Relaxed crystal structures

Ba2CdUO6 (Fm-3m), relaxed in r2SCAN:
{"group": "Fm-3m", "cell": {"a": 8.651}, "sites": [["Ba", "8c", 0.25, 0.25, 0.25], ["Cd", "4a", 0, 0, 0], ["U", "4b", 0.5, 0.5, 0.5], ["O", "24e", 0.2606, 0, 0]]}

Ba2TiReO6 (P63mc), relaxed in r2SCAN:
{"group": "P6_3mc", "cell": {"a": 5.783, "c": 9.564}, "sites": [["Ba", "2a", 0, 0, 0], ["Ba", "2b", "1/3", "2/3", 0.2477], ["Re", "2b", "1/3", "2/3", 0.6101], ["Ti", "2b", "1/3", "2/3", 0.8876], ["O", "6c", 0.4983, 0.5017, -0.0078], ["O", "6c", 0.1816, 0.8184, 0.7442]]}

Ba2MnMoO6 (Fm-3m), relaxed in r2SCAN:
{"group": "Fm-3m", "cell": {"a": 8.184}, "sites": [["Ba", "8c", 0.25, 0.25, 0.25], ["Mn", "4a", 0, 0, 0], ["Mo", "4b", 0.5, 0.5, 0.5], ["O", "24e", 0.2645, 0, 0]]}

Ba2TaMoO6 (Fm-3m), relaxed in r2SCAN+U:
{"group": "Fm-3m", "cell": {"a": 8.233}, "sites": [["Ba", "8c", 0.25, 0.25, 0.25], ["Ta", "4a", 0, 0, 0], ["Mo", "4b", 0.5, 0.5, 0.5], ["O", "24e", 0.242, 0, 0]]}
